Relaxed structures from a DFT study of the reaction O-SiH2I* + O3 → O-SiHI(OOOH)* (oxidant's insertion; following O-H* + SiH2I2 → O-SiH2I* + HI; the grafted Si is bonded to one O of the surface) on α-cristobalite SiO2(101) with 4.9 single silanols per nm²

They can include metastable forms and reference structures, such as a clean host or a free molecule. Learned potentials proposed many of the starting structures, and made any amorphous part.

A slab (H17IO67Si33), relaxed in r2SCAN+rVV10 with the first 40 atoms held:
118
Lattice="12.8567 0 0 -2.0524 12.6918 0 0 0 25" pbc="T T F"
H 7.08 2.814 6
H 3.353 5.987 6
H -0.375 9.16 6
H 8.755 12.333 6
H 1.73 0.184 6.474
H 10.859 3.357 6.474
H 7.132 6.53 6.474
H 3.405 9.703 6.474
O 5.86 1.102 7.332
O 2.133 4.275 7.332
O 11.262 7.448 7.332
O 7.535 10.621 7.332
Si 6.589 2.542 7.355
Si 2.862 5.715 7.355
Si -0.866 8.888 7.355
Si 8.264 12.061 7.355
Si 2.254 0.295 7.843
O 9.267 0.518 7.774
Si 11.383 3.467 7.843
O 5.539 3.691 7.774
Si 7.656 6.64 7.843
O 1.812 6.864 7.774
Si 3.929 9.813 7.843
O 10.941 10.037 7.774
O 0 2.816 7.898
O 9.129 5.989 7.898
O 5.402 9.162 7.898
O 1.675 12.335 7.898
Si 5.232 0.017 8.345
O 2.383 1.84 8.29
Si 1.505 3.19 8.345
O 11.512 5.013 8.29
Si 10.634 6.363 8.345
O 7.785 8.186 8.29
Si 6.907 9.536 8.345
O 4.058 11.358 8.29
O 7.806 2.577 8.414
O 4.078 5.75 8.414
O 0.351 8.923 8.414
O 9.481 12.096 8.414
Si 9.103 1.72 8.847
O 10.409 2.671 8.865
Si 5.38 4.892 8.851
O 6.68 5.85 8.863
Si 1.651 8.065 8.856
O 2.953 9.021 8.863
Si 10.776 11.239 8.852
O -0.773 12.188 8.866
O 5.265 0.653 9.827
O 1.535 3.797 9.839
O 10.673 7.006 9.822
O 6.924 10.175 9.826
O 8.878 1.147 10.338
O 5.203 4.307 10.344
O 1.473 7.504 10.363
O 10.536 10.683 10.35
O 9.245 5.303 11.212
O 5.483 8.507 11.249
O 1.772 11.659 11.207
Si 4.605 0.389 11.272
O 0.102 2.137 11.296
Si 0.904 3.546 11.301
Si 10.012 6.728 11.261
Si 6.272 9.919 11.275
O 3.588 1.587 11.629
O -0.115 4.758 11.628
O 8.976 7.917 11.606
O 5.258 11.122 11.634
Si 9.405 1.336 11.855
Si 5.692 4.518 11.874
Si 1.94 7.701 11.904
Si 11.042 10.839 11.878
O 10.867 0.68 12.013
O -0.34 10.205 12.019
O 7.169 3.911 12.11
O 5.803 6.086 12.24
O 3.417 7.106 12.156
O 9.55 2.894 12.256
O 2.025 9.264 12.312
Si 1.184 10.643 12.322
O -1.69 12.386 12.338
O 5.763 0.385 12.403
Si 12.387 1.08 12.383
O 2.067 3.563 12.42
Si 8.717 4.274 12.356
O 11.17 6.744 12.39
Si 4.971 7.459 12.382
O 7.447 9.926 12.386
Si 8.747 9.041 12.75
O 8.366 0.573 12.83
Si 3.402 2.713 12.788
O 4.65 3.743 12.825
Si -0.363 5.888 12.759
O 0.897 6.899 12.847
O 10.029 10.024 12.846
Si 5.054 12.262 12.761
O 1.367 11.459 13.711
O 12.508 1.795 13.839
O 8.942 4.973 13.814
O 5.211 8.113 13.856
O 3.235 2.024 14.238
H 9.844 4.925 14.159
O -0.716 5.178 14.182
H 6.131 8.14 14.155
O 8.389 8.315 14.164
O 4.897 11.56 14.21
H 3.234 1.06 14.274
H 8.716 7.417 14.292
H -0.308 4.322 14.357
H 0.949 11.176 14.539
H 0.021 1.287 14.57
H 3.158 9.732 14.857
Si 4.184 10.662 15.339
O 1.353 0.033 15.502
H 5.207 10.058 16.208
O 0.311 10.985 16.316
O -0.614 11.869 16.452
I 2.914 12.189 16.866

A slab (H17IO67Si33), relaxed in r2SCAN+rVV10 with the first 40 atoms held:
118
Lattice="12.8567 0 0 -2.0524 12.6918 0 0 0 25" pbc="T T F"
H 7.08 2.814 6
H 3.353 5.987 6
H -0.375 9.16 6
H 8.755 12.333 6
H 1.73 0.184 6.474
H 10.859 3.357 6.474
H 7.132 6.53 6.474
H 3.405 9.703 6.474
O 5.86 1.102 7.332
O 2.133 4.275 7.332
O 11.262 7.448 7.332
O 7.535 10.621 7.332
Si 6.589 2.542 7.355
Si 2.862 5.715 7.355
Si -0.866 8.888 7.355
Si 8.264 12.061 7.355
Si 2.254 0.295 7.843
O 9.267 0.518 7.774
Si 11.383 3.467 7.843
O 5.539 3.691 7.774
Si 7.656 6.64 7.843
O 1.812 6.864 7.774
Si 3.929 9.813 7.843
O 10.941 10.037 7.774
O 0 2.816 7.898
O 9.129 5.989 7.898
O 5.402 9.162 7.898
O 1.675 12.335 7.898
Si 5.232 0.017 8.345
O 2.383 1.84 8.29
Si 1.505 3.19 8.345
O 11.512 5.013 8.29
Si 10.634 6.363 8.345
O 7.785 8.186 8.29
Si 6.907 9.536 8.345
O 4.058 11.358 8.29
O 7.806 2.577 8.414
O 4.078 5.75 8.414
O 0.351 8.923 8.414
O 9.481 12.096 8.414
Si 10.774 11.237 8.848
Si 9.107 1.721 8.851
O 10.408 2.677 8.863
Si 5.378 4.891 8.852
O 6.679 5.848 8.864
Si 1.652 8.066 8.857
O 2.953 9.022 8.863
O -0.774 12.187 8.866
O 5.267 0.647 9.831
O 1.524 3.825 9.827
O 10.666 7.009 9.82
O 6.912 10.176 9.826
O 5.19 4.299 10.344
O 10.517 10.66 10.334
O 8.935 1.15 10.352
O 1.477 7.509 10.366
O 0.099 2.142 11.249
O 9.196 5.342 11.212
O 1.752 11.67 11.217
Si 4.593 0.391 11.271
Si 0.867 3.569 11.274
Si 9.987 6.755 11.254
O 5.467 8.525 11.267
Si 6.258 9.938 11.278
O 3.581 1.604 11.603
O -0.157 4.769 11.62
O 8.964 7.958 11.587
O 5.252 11.151 11.629
Si 9.414 1.375 11.884
Si 5.665 4.514 11.878
Si 1.926 7.716 11.913
Si 11.034 10.837 11.855
O -0.355 10.188 11.991
O 10.877 0.754 12.15
O 7.143 3.917 12.127
O 5.77 6.084 12.232
O 3.402 7.125 12.185
O 9.534 2.942 12.254
O 2.01 9.279 12.318
Si 1.155 10.65 12.328
O -1.675 12.394 12.255
O 5.739 0.396 12.417
Si 12.433 1.099 12.384
O 2.032 3.591 12.397
Si 8.686 4.31 12.36
O 11.141 6.764 12.387
Si 4.96 7.469 12.395
O 7.433 9.954 12.388
Si 8.736 9.069 12.744
O 8.344 0.616 12.826
Si 3.354 2.726 12.752
O 4.624 3.725 12.831
Si -0.393 5.906 12.753
O 0.876 6.902 12.836
O 10.017 10.053 12.843
Si 5.046 12.286 12.765
O 1.285 11.479 13.716
O 8.909 5.014 13.816
O -0.177 1.764 13.851
O 5.232 8.101 13.87
H 0.735 1.736 14.172
O 3.013 2.008 14.172
H 9.811 4.967 14.163
O -0.756 5.203 14.177
H 6.158 8.132 14.152
O 8.378 8.328 14.151
O 4.907 11.589 14.215
H 3.436 1.158 14.349
H 8.711 7.431 14.274
H -0.349 4.352 14.372
H 0.893 11.12 14.529
H 3.212 9.7 14.732
O 0.364 8.826 15.287
Si 4.197 10.625 15.299
H 5.222 10.003 16.151
O 0.149 10.777 16.224
O 0.026 9.497 16.311
I 2.853 12.036 16.861

A slab (H17IO67Si33), relaxed in r2SCAN+rVV10 with the first 40 atoms held:
118
Lattice="12.8567 0 0 -2.0524 12.6918 0 0 0 25" pbc="T T F"
H 7.08 2.814 6
H 3.353 5.987 6
H -0.375 9.16 6
H 8.755 12.333 6
H 1.73 0.184 6.474
H 10.859 3.357 6.474
H 7.132 6.53 6.474
H 3.405 9.703 6.474
O 5.86 1.102 7.332
O 2.133 4.275 7.332
O 11.262 7.448 7.332
O 7.535 10.621 7.332
Si 6.589 2.542 7.355
Si 2.862 5.715 7.355
Si -0.866 8.888 7.355
Si 8.264 12.061 7.355
Si 2.254 0.295 7.843
O 9.267 0.518 7.774
Si 11.383 3.467 7.843
O 5.539 3.691 7.774
Si 7.656 6.64 7.843
O 1.812 6.864 7.774
Si 3.929 9.813 7.843
O 10.941 10.037 7.774
O 0 2.816 7.898
O 9.129 5.989 7.898
O 5.402 9.162 7.898
O 1.675 12.335 7.898
Si 5.232 0.017 8.345
O 2.383 1.84 8.29
Si 1.505 3.19 8.345
O 11.512 5.013 8.29
Si 10.634 6.363 8.345
O 7.785 8.186 8.29
Si 6.907 9.536 8.345
O 4.058 11.358 8.29
O 7.806 2.577 8.414
O 4.078 5.75 8.414
O 0.351 8.923 8.414
O 9.481 12.096 8.414
Si 10.776 11.237 8.849
Si 9.108 1.721 8.85
O 10.408 2.677 8.862
Si 5.377 4.89 8.853
O 6.679 5.847 8.863
Si 1.65 8.066 8.857
O 2.953 9.021 8.864
O -0.773 12.188 8.866
O 5.26 0.646 9.829
O 1.532 3.832 9.823
O 10.667 7.01 9.819
O 6.905 10.17 9.83
O 5.189 4.295 10.343
O 10.54 10.664 10.34
O 8.938 1.151 10.352
O 1.46 7.513 10.365
O 0.114 2.141 11.238
O 9.189 5.35 11.21
Si 4.6 0.399 11.276
Si 0.873 3.572 11.267
Si 9.985 6.76 11.254
O 5.467 8.529 11.29
Si 6.261 9.94 11.291
O 1.766 11.672 11.255
O 3.575 1.603 11.604
O -0.16 4.765 11.607
O 8.972 7.968 11.588
O 5.26 11.159 11.645
Si 9.423 1.382 11.88
Si 5.668 4.511 11.876
Si 1.926 7.698 11.908
Si 11.047 10.845 11.864
O -0.34 10.202 12.026
O 10.888 0.762 12.141
O 7.145 3.909 12.121
O 3.399 7.093 12.143
O 9.544 2.95 12.245
O 5.776 6.079 12.227
O 2.017 9.256 12.337
O -1.663 12.404 12.264
O 5.757 0.428 12.405
Si 12.442 1.108 12.378
O 2.035 3.601 12.392
Si 8.686 4.312 12.355
O 11.142 6.759 12.385
Si 4.95 7.455 12.398
O 7.441 9.956 12.395
Si 1.179 10.636 12.353
Si 3.352 2.729 12.749
Si -0.397 5.895 12.746
O 8.361 0.625 12.83
O 4.627 3.721 12.832
O 0.874 6.89 12.838
Si 8.745 9.074 12.753
O 10.024 10.064 12.844
Si 5.055 12.305 12.769
O -0.17 1.787 13.84
O 8.904 5.013 13.813
O 1.34 11.439 13.761
O 5.152 8.059 13.887
H 0.746 1.778 14.152
O 3 2.006 14.166
H 9.804 4.962 14.164
O -0.756 5.181 14.166
H 6.054 8.15 14.221
O 8.413 8.331 14.16
O 4.88 11.64 14.224
H 3.368 1.128 14.318
H -0.371 4.315 14.34
H 8.71 7.419 14.264
H 1.084 11.036 14.602
H 3.319 9.731 14.963
Si 4.104 10.885 15.422
H 3.259 11.868 16.154
O 0.787 10.665 16.513
O 3.034 0.123 16.617
I 5.756 10.086 17.035
O 0.721 11.734 17.202

A slab (H17IO67Si33), relaxed in r2SCAN+rVV10 with the first 40 atoms held:
118
Lattice="12.8567 0 0 -2.0524 12.6918 0 0 0 25" pbc="T T F"
H 7.08 2.814 6
H 3.353 5.987 6
H -0.375 9.16 6
H 8.755 12.333 6
H 1.73 0.184 6.474
H 10.859 3.357 6.474
H 7.132 6.53 6.474
H 3.405 9.703 6.474
O 5.86 1.102 7.332
O 2.133 4.275 7.332
O 11.262 7.448 7.332
O 7.535 10.621 7.332
Si 6.589 2.542 7.355
Si 2.862 5.715 7.355
Si -0.866 8.888 7.355
Si 8.264 12.061 7.355
Si 2.254 0.294 7.843
O 9.266 0.518 7.774
Si 11.383 3.467 7.843
O 5.539 3.691 7.774
Si 7.656 6.64 7.843
O 1.812 6.864 7.774
Si 3.929 9.813 7.843
O 10.942 10.037 7.774
O 0 2.816 7.898
O 9.129 5.989 7.898
O 5.402 9.162 7.898
O 1.675 12.335 7.898
Si 5.232 0.017 8.345
O 2.383 1.84 8.29
Si 1.505 3.19 8.345
O 11.512 5.013 8.29
Si 10.634 6.363 8.345
O 7.785 8.186 8.29
Si 6.907 9.536 8.345
O 4.058 11.358 8.29
O 7.806 2.577 8.414
O 4.078 5.75 8.414
O 0.351 8.923 8.414
O 9.48 12.096 8.414
Si 10.773 11.237 8.848
Si 9.109 1.721 8.85
O 10.408 2.678 8.863
Si 5.378 4.891 8.853
O 6.679 5.848 8.864
Si 1.65 8.065 8.856
O 2.953 9.021 8.864
O -0.774 12.185 8.867
O 5.256 0.637 9.838
O 1.533 3.832 9.824
O 10.671 7.014 9.818
O 6.921 10.169 9.828
O 5.194 4.303 10.346
O 10.503 10.661 10.33
O 8.944 1.152 10.352
O 1.469 7.501 10.362
O 0.136 2.126 11.241
O 9.211 5.339 11.205
Si 4.611 0.394 11.297
Si 0.887 3.561 11.272
Si 9.999 6.752 11.254
O 5.477 8.533 11.288
Si 6.277 9.94 11.286
O 1.768 11.674 11.274
O 3.603 1.607 11.645
O -0.154 4.747 11.621
O 8.977 7.95 11.599
O 5.282 11.165 11.627
Si 11.052 10.824 11.841
Si 9.442 1.378 11.878
Si 5.685 4.521 11.875
Si 1.938 7.69 11.902
O -0.337 10.167 11.923
O 10.905 0.754 12.132
O 7.161 3.912 12.112
O 3.414 7.093 12.147
O 9.562 2.945 12.248
O 5.798 6.09 12.229
O 2.019 9.246 12.332
Si 1.158 10.616 12.337
O -1.649 12.379 12.251
O 5.773 0.406 12.425
Si 12.463 1.085 12.375
O 2.051 3.601 12.392
Si 8.703 4.306 12.352
O 11.158 6.752 12.382
Si 4.964 7.461 12.397
O 7.457 9.953 12.392
O 8.379 0.625 12.83
Si 3.373 2.748 12.774
O 4.648 3.74 12.841
Si -0.384 5.887 12.75
O 0.895 6.875 12.839
Si 8.758 9.067 12.753
O 10.046 10.043 12.841
Si 5.081 12.295 12.766
O -0.151 1.755 13.841
O 8.918 5.011 13.809
O 1.239 11.369 13.77
O 5.178 8.075 13.887
H 0.759 1.718 14.17
O 3.004 2.086 14.212
H 9.816 4.956 14.164
O -0.733 5.19 14.182
H 6.093 8.145 14.189
O 8.411 8.336 14.166
O 4.96 11.587 14.208
H 8.729 7.433 14.283
H -0.35 4.324 14.356
H 3.553 1.372 14.56
H 1.043 10.846 14.56
O -0.589 8.682 14.678
H 3.235 9.871 15.052
Si 4.215 10.893 15.459
O 0.121 8.503 15.704
O 0.985 9.402 15.977
H 5.228 10.369 16.392
I 2.937 12.604 16.698

A slab (H17IO64Si33), relaxed in r2SCAN+rVV10 with the first 40 atoms held:
115
Lattice="12.8567 0 0 -2.0524 12.6918 0 0 0 25" pbc="T T F"
H 7.08 2.814 6
H 3.353 5.987 6
H -0.375 9.16 6
H 8.755 12.333 6
H 1.73 0.184 6.474
H 10.859 3.357 6.474
H 7.132 6.53 6.474
H 3.405 9.703 6.474
O 5.86 1.102 7.332
O 2.133 4.275 7.332
O 11.262 7.448 7.332
O 7.535 10.621 7.332
Si 6.589 2.542 7.355
Si 2.862 5.715 7.355
Si -0.866 8.888 7.355
Si 8.264 12.061 7.355
Si 2.254 0.294 7.843
O 9.266 0.518 7.774
Si 11.383 3.467 7.843
O 5.539 3.691 7.774
Si 7.656 6.64 7.843
O 1.812 6.864 7.774
Si 3.929 9.813 7.843
O 10.942 10.037 7.774
O 0 2.816 7.898
O 9.129 5.989 7.898
O 5.402 9.162 7.898
O 1.675 12.335 7.898
Si 5.232 0.017 8.345
O 2.383 1.84 8.29
Si 1.505 3.19 8.345
O 11.512 5.013 8.29
Si 10.634 6.363 8.345
O 7.785 8.186 8.29
Si 6.907 9.536 8.345
O 4.058 11.358 8.29
O 7.806 2.577 8.414
O 4.078 5.75 8.414
O 0.351 8.923 8.414
O 9.48 12.096 8.414
Si 10.774 11.237 8.849
Si 9.109 1.721 8.85
O 10.409 2.678 8.863
Si 5.378 4.891 8.852
O 6.679 5.848 8.863
Si 1.65 8.065 8.856
O 2.952 9.022 8.864
O -0.774 12.186 8.867
O 5.246 0.632 9.841
O 1.534 3.834 9.821
O 10.671 7.016 9.817
O 6.92 10.169 9.828
O 5.193 4.304 10.346
O 10.52 10.661 10.335
O 8.942 1.156 10.353
O 1.466 7.5 10.36
O 0.138 2.125 11.236
O 9.206 5.343 11.2
Si 4.603 0.401 11.303
Si 0.881 3.564 11.266
Si 9.994 6.756 11.251
O 5.46 8.541 11.286
Si 6.267 9.944 11.283
O 1.756 11.68 11.297
O 3.6 1.617 11.65
O -0.166 4.747 11.607
O 8.972 7.955 11.592
O 5.278 11.177 11.614
Si 9.438 1.385 11.879
Si 5.683 4.53 11.874
Si 1.931 7.683 11.903
Si 11.043 10.829 11.855
O -0.348 10.169 11.982
O 10.902 0.763 12.133
O 7.157 3.919 12.114
O 3.407 7.086 12.146
O 5.797 6.099 12.223
O 9.557 2.952 12.25
O 2.016 9.242 12.327
O -1.657 12.384 12.263
O 5.77 0.412 12.426
Si 12.46 1.094 12.376
O 2.044 3.61 12.387
Si 8.699 4.314 12.351
O 11.152 6.755 12.382
Si 4.954 7.466 12.397
O 7.443 9.953 12.391
Si 1.16 10.61 12.352
Si -0.393 5.881 12.743
O 8.375 0.63 12.829
Si 3.367 2.764 12.774
O 4.644 3.753 12.84
O 0.883 6.869 12.833
Si 8.743 9.065 12.75
O 10.026 10.049 12.844
Si 5.079 12.3 12.761
O -0.155 1.773 13.838
O 8.916 5.025 13.805
O 1.269 11.361 13.791
O 5.16 8.078 13.887
H 0.755 1.743 14.168
O 2.993 2.112 14.214
H 9.814 4.972 14.16
O -0.755 5.171 14.164
H 6.075 8.167 14.187
O 8.396 8.325 14.158
O 4.958 11.575 14.193
H -0.374 4.303 14.337
H 8.687 7.411 14.26
H 3.583 1.458 14.609
H 1.006 10.897 14.588
H 3.229 9.988 15.233
Si 4.237 11.02 15.524
H 5.263 10.552 16.471
I 5.108 0.188 16.641

A slab (H17IO67Si33), relaxed in r2SCAN+rVV10 with the first 40 atoms held:
118
Lattice="12.8567 0 0 -2.0524 12.6918 0 0 0 25" pbc="T T F"
H 7.08 2.814 6
H 3.353 5.987 6
H -0.375 9.16 6
H 8.755 12.333 6
H 1.73 0.184 6.474
H 10.859 3.357 6.474
H 7.132 6.53 6.474
H 3.405 9.703 6.474
O 5.86 1.102 7.332
O 2.133 4.275 7.332
O 11.262 7.448 7.332
O 7.535 10.621 7.332
Si 6.589 2.542 7.355
Si 2.862 5.715 7.355
Si -0.866 8.888 7.355
Si 8.264 12.061 7.355
Si 2.254 0.295 7.843
O 9.267 0.518 7.774
Si 11.383 3.467 7.843
O 5.539 3.691 7.774
Si 7.656 6.64 7.843
O 1.812 6.864 7.774
Si 3.929 9.813 7.843
O 10.941 10.037 7.774
O 0 2.816 7.898
O 9.129 5.989 7.898
O 5.402 9.162 7.898
O 1.675 12.335 7.898
Si 5.232 0.017 8.345
O 2.383 1.84 8.29
Si 1.505 3.19 8.345
O 11.512 5.013 8.29
Si 10.634 6.363 8.345
O 7.785 8.186 8.29
Si 6.907 9.536 8.345
O 4.058 11.358 8.29
O 7.806 2.577 8.414
O 4.078 5.75 8.414
O 0.351 8.923 8.414
O 9.481 12.096 8.414
Si 9.108 1.723 8.849
Si 10.778 11.238 8.848
O 10.409 2.677 8.863
Si 5.377 4.891 8.855
O 6.679 5.847 8.863
Si 1.646 8.064 8.854
O 2.953 9.016 8.865
O -0.773 12.19 8.865
O 5.269 0.637 9.832
O 1.544 3.834 9.822
O 10.689 7.01 9.816
O 6.897 10.143 9.851
O 5.19 4.305 10.35
O 10.549 10.669 10.34
O 8.939 1.16 10.354
O 1.408 7.507 10.351
O 0.149 2.114 11.219
O 9.217 5.32 11.176
Si 10.014 6.728 11.244
Si 4.622 0.366 11.28
Si 0.898 3.55 11.266
O 5.472 8.491 11.324
Si 6.286 9.886 11.325
O 1.803 11.631 11.254
O 3.586 1.557 11.618
O -0.15 4.724 11.619
O 8.992 7.927 11.584
O 5.311 11.11 11.742
Si 9.449 1.385 11.875
Si 5.674 4.499 11.885
Si 1.92 7.649 11.882
Si 11.086 10.842 11.856
O 3.383 6.995 12.013
O -0.302 10.195 11.991
O 10.913 0.756 12.112
O 7.161 3.903 12.102
O 9.566 2.948 12.263
Si 8.699 4.308 12.337
O 5.772 6.058 12.281
O 2.048 9.2 12.334
O -1.632 12.396 12.274
O 5.791 0.405 12.396
Si 12.466 1.096 12.366
O 2.062 3.574 12.387
O 11.16 6.723 12.381
Si 4.894 7.413 12.398
O 7.467 9.849 12.432
Si 1.222 10.588 12.354
O 8.397 0.627 12.835
Si 3.37 2.694 12.754
O 4.652 3.675 12.833
Si -0.384 5.856 12.755
O 0.886 6.85 12.84
Si 8.819 9.029 12.755
O 10.058 10.06 12.83
Si 5.089 12.311 12.8
O -0.169 1.796 13.822
O 8.906 5.051 13.78
O 1.347 11.346 13.789
O 4.892 7.999 13.895
H 9.801 4.995 14.144
H 0.732 1.753 14.171
O 3.016 1.973 14.171
O -0.749 5.144 14.174
H 8.679 7.281 14.156
O 8.711 8.247 14.188
H 3.36 1.082 14.302
H -0.401 4.259 14.326
H 5.638 8.453 14.311
O 4.873 11.754 14.3
H 1.721 10.859 14.536
O 7.584 10.539 15.274
O 6.266 9.803 15.53
H 8.784 9.243 15.72
Si 5.196 11.06 15.71
O 8.482 10.055 16.191
I 3.195 9.931 16.55
H 5.67 12.041 16.69

A slab (H17IO67Si33), relaxed in r2SCAN+rVV10 with the first 40 atoms held:
118
Lattice="12.8567 0 0 -2.0524 12.6918 0 0 0 25" pbc="T T F"
H 7.08 2.814 6
H 3.353 5.987 6
H -0.375 9.16 6
H 8.755 12.333 6
H 1.73 0.184 6.474
H 10.859 3.357 6.474
H 7.132 6.53 6.474
H 3.405 9.703 6.474
O 5.86 1.102 7.332
O 2.133 4.275 7.332
O 11.262 7.448 7.332
O 7.535 10.621 7.332
Si 6.589 2.542 7.355
Si 2.862 5.715 7.355
Si -0.866 8.888 7.355
Si 8.264 12.061 7.355
Si 2.254 0.295 7.843
O 9.267 0.518 7.774
Si 11.383 3.467 7.843
O 5.539 3.691 7.774
Si 7.656 6.64 7.843
O 1.812 6.864 7.774
Si 3.929 9.813 7.843
O 10.941 10.037 7.774
O 0 2.816 7.898
O 9.129 5.989 7.898
O 5.402 9.162 7.898
O 1.675 12.335 7.898
Si 5.232 0.017 8.345
O 2.383 1.84 8.29
Si 1.505 3.19 8.345
O 11.512 5.013 8.29
Si 10.634 6.363 8.345
O 7.785 8.186 8.29
Si 6.907 9.536 8.345
O 4.058 11.358 8.29
O 7.806 2.577 8.414
O 4.078 5.75 8.414
O 0.351 8.923 8.414
O 9.481 12.096 8.414
Si 9.109 1.722 8.848
O 10.408 2.679 8.863
Si 5.378 4.891 8.852
O 6.678 5.849 8.863
Si 1.649 8.065 8.853
O 2.954 9.018 8.865
Si 10.777 11.237 8.851
O -0.774 12.19 8.864
O 5.244 0.63 9.841
O 1.53 3.843 9.816
O 10.664 7.014 9.819
O 6.919 10.168 9.829
O 8.944 1.151 10.349
O 5.197 4.306 10.349
O 10.551 10.661 10.342
O 1.447 7.5 10.353
O 0.131 2.141 11.233
O 9.189 5.361 11.215
Si 4.597 0.4 11.301
Si 0.874 3.58 11.26
Si 9.989 6.768 11.257
O 5.472 8.541 11.297
Si 6.273 9.95 11.287
O 1.747 11.684 11.302
O 3.6 1.624 11.643
O -0.172 4.763 11.6
O 8.976 7.977 11.596
O 5.275 11.173 11.622
Si 9.446 1.391 11.87
Si 5.685 4.519 11.88
Si 1.921 7.679 11.891
Si 11.07 10.843 11.866
O -0.32 10.196 12.024
O 10.907 0.766 12.13
O 7.158 3.913 12.125
O 3.398 7.059 12.103
O 9.564 2.959 12.229
O 5.799 6.093 12.23
O 2.049 9.234 12.316
O -1.643 12.404 12.256
O 5.774 0.419 12.416
Si 12.464 1.106 12.375
O 2.044 3.631 12.373
Si 8.7 4.316 12.359
O 11.147 6.766 12.387
Si 4.936 7.446 12.362
O 7.444 9.968 12.398
Si 1.198 10.609 12.39
Si -0.398 5.889 12.745
O 8.381 0.641 12.827
Si 3.354 2.769 12.765
O 4.639 3.751 12.845
O 0.882 6.874 12.833
Si 8.754 9.088 12.755
O 10.035 10.071 12.843
Si 5.082 12.313 12.751
O -0.156 1.787 13.835
O 8.921 5 13.821
O 1.333 11.301 13.847
O 5.073 8.053 13.876
H 0.75 1.743 14.175
O 2.95 2.11 14.193
H 9.821 4.95 14.172
O -0.761 5.173 14.161
H 5.966 8.2 14.218
O 8.39 8.364 14.165
O 4.955 11.577 14.189
H -0.358 4.319 14.349
H 8.747 7.483 14.325
H 3.534 1.445 14.58
H 1.787 10.823 14.551
H 3.75 8.473 14.97
O 3.102 8.61 15.703
O 3.034 9.982 15.832
Si 4.917 11.755 15.789
I 5.657 1.062 16.322
H 6.243 11.881 16.41
O 4.299 10.404 16.513

A slab (H17IO67Si33), relaxed in r2SCAN+rVV10 with the first 40 atoms held:
118
Lattice="12.8567 0 0 -2.0524 12.6918 0 0 0 25" pbc="T T F"
H 7.08 2.814 6
H 3.353 5.987 6
H -0.375 9.16 6
H 8.755 12.333 6
H 1.73 0.184 6.474
H 10.859 3.357 6.474
H 7.132 6.53 6.474
H 3.405 9.703 6.474
O 5.86 1.102 7.332
O 2.133 4.275 7.332
O 11.262 7.448 7.332
O 7.535 10.621 7.332
Si 6.589 2.542 7.355
Si 2.862 5.715 7.355
Si -0.866 8.888 7.355
Si 8.264 12.061 7.355
Si 2.254 0.294 7.843
O 9.266 0.518 7.774
Si 11.383 3.467 7.843
O 5.539 3.691 7.774
Si 7.656 6.64 7.843
O 1.812 6.864 7.774
Si 3.929 9.813 7.843
O 10.942 10.037 7.774
O 0 2.816 7.898
O 9.129 5.989 7.898
O 5.402 9.162 7.898
O 1.675 12.335 7.898
Si 5.232 0.017 8.345
O 2.383 1.84 8.29
Si 1.505 3.19 8.345
O 11.512 5.013 8.29
Si 10.634 6.363 8.345
O 7.785 8.186 8.29
Si 6.907 9.536 8.345
O 4.058 11.358 8.29
O 7.806 2.577 8.414
O 4.078 5.75 8.414
O 0.351 8.923 8.414
O 9.48 12.096 8.414
Si 9.109 1.721 8.848
O 10.408 2.678 8.863
Si 5.378 4.892 8.854
O 6.679 5.85 8.864
Si 1.649 8.065 8.852
O 2.954 9.019 8.865
Si 10.777 11.237 8.851
O -0.775 12.19 8.865
O 5.24 0.631 9.84
O 1.532 3.838 9.82
O 10.663 7.011 9.82
O 6.918 10.178 9.826
O 8.942 1.143 10.346
O 1.449 7.489 10.348
O 10.549 10.656 10.34
O 5.201 4.319 10.356
O 0.136 2.134 11.239
O 9.207 5.345 11.224
Si 4.599 0.398 11.304
Si 0.88 3.571 11.266
Si 9.997 6.757 11.261
O 5.493 8.517 11.266
Si 6.278 9.935 11.281
O 1.743 11.686 11.305
O -0.163 4.756 11.61
O 8.979 7.959 11.608
O 5.261 11.135 11.644
O 3.607 1.623 11.655
Si 9.45 1.371 11.866
Si 5.693 4.524 11.887
Si 1.931 7.674 11.881
Si 11.078 10.832 11.861
O -0.315 10.179 12.012
O 10.914 0.748 12.115
O 7.164 3.913 12.128
O 3.41 7.058 12.093
O 9.563 2.937 12.235
O 5.808 6.094 12.26
O 2.061 9.23 12.294
O -1.632 12.392 12.251
O 5.784 0.412 12.409
Si 12.468 1.091 12.372
O 2.047 3.619 12.382
Si 8.71 4.3 12.365
O 11.159 6.763 12.387
Si 4.946 7.45 12.356
O 7.45 9.956 12.39
Si 1.201 10.601 12.387
Si -0.386 5.889 12.748
O 8.393 0.606 12.818
Si 3.365 2.769 12.777
O 4.647 3.755 12.849
O 0.896 6.871 12.83
Si 8.759 9.081 12.756
O 10.042 10.061 12.839
Si 5.082 12.294 12.755
O -0.163 1.761 13.838
O 8.933 4.978 13.83
O 5.077 8.113 13.849
O 1.346 11.272 13.849
H 0.734 1.699 14.196
O 2.979 2.126 14.216
H 9.837 4.935 14.173
O -0.752 5.187 14.171
H 5.974 8.262 14.181
O 8.387 8.373 14.173
O 4.943 11.588 14.212
H -0.319 4.355 14.388
H 8.755 7.502 14.352
H 1.751 10.74 14.549
H 3.611 1.541 14.65
H 3.722 8.999 14.675
O 2.954 9.214 15.255
Si 4.664 11.968 15.758
I 6.211 1.651 15.994
O 3.257 11.268 16.3
O 3.572 9.813 16.365
H 5.811 11.576 16.584
